Relaxed crystal structures

Y3PdGe3 (C2/m), relaxed in r2SCAN:
{"group": "C2/m", "cell": {"a": 10.676, "b": 4.287, "c": 13.925, "beta": 109.93}, "sites": [["Y", "4i", 0.0309, 0, 0.3795], ["Y", "4i", 0.1003, 0, 0.9227], ["Y", "4i", 0.2417, 0, 0.2274], ["Pd", "4i", 0.2561, 0, 0.6008], ["Ge", "4i", 0.3736, 0, 0.4527], ["Ge", "4i", 0.3758, 0, 0.9232], ["Ge", "4i", 0.4676, 0, 0.768]]}

Y3PdGe3 (Imm2), relaxed in r2SCAN:
{"group": "Imm2", "cell": {"a": 4.207, "b": 4.035, "c": 18.274}, "sites": [["Y", "2b", 0, 0.5, 0.5], ["Y", "2a", 0, 0, 0.315], ["Y", "2a", 0, 0, 0.6813], ["Pd", "2b", 0, 0.5, 0.0651], ["Ge", "2b", 0, 0.5, 0.9345], ["Ge", "2a", 0, 0, 0.1495], ["Ge", "2a", 0, 0, 0.8447]]}

Y2AuGe (Amm2), relaxed in PBEsol:
{"group": "Amm2", "cell": {"a": 4.24, "b": 4.022, "c": 10.785}, "sites": [["Y", "2a", 0, 0, 0], ["Y", "2b", 0.5, 0, 0.2784], ["Au", "2a", 0, 0, 0.7223], ["Ge", "2b", 0.5, 0, 0.5553]]}

Y3Co2Ge4 (C2/m), relaxed in r2SCAN:
{"group": "C2/m", "cell": {"a": 10.63, "b": 4.159, "c": 8.05, "beta": 107.89}, "sites": [["Y", "2a", 0, 0, 0], ["Y", "4i", 0.3753, 0, 0.3081], ["Co", "4i", 0.3111, 0, 0.6339], ["Ge", "4i", 0.098, 0, 0.4007], ["Ge", "4i", 0.29, 0, 0.9206]]}

Y4Ge5Si2 (P2/m), relaxed in r2SCAN:
{"group": "P2/m", "cell": {"a": 6.901, "b": 4.147, "c": 8.023, "beta": 92.69}, "sites": [["Y", "2m", 0.2548, 0, 0.6122], ["Y", "2m", 0.2677, 0, 0.1293], ["Ge", "1b", 0, 0.5, 0], ["Ge", "2n", 0.0576, 0.5, 0.3441], ["Ge", "2n", 0.3749, 0.5, 0.8744], ["Si", "2n", 0.4112, 0.5, 0.3726]]}

Y4Ge5Si2 (C2221), relaxed in r2SCAN:
{"group": "C222_1", "cell": {"a": 5.8, "b": 13.566, "c": 11.616}, "sites": [["Y", "4a", -0.014, 0, 0], ["Y", "4b", 0, 0.5035, 0.25], ["Y", "8c", 0.2353, 0.246, 0.1194], ["Ge", "4b", 0, 0.0586, 0.25], ["Ge", "8c", 0.1798, 0.8521, 0.1588], ["Ge", "8c", 0.2484, 0.6698, 0.1262], ["Si", "8c", 0.9814, 0.4141, 0.0093]]}
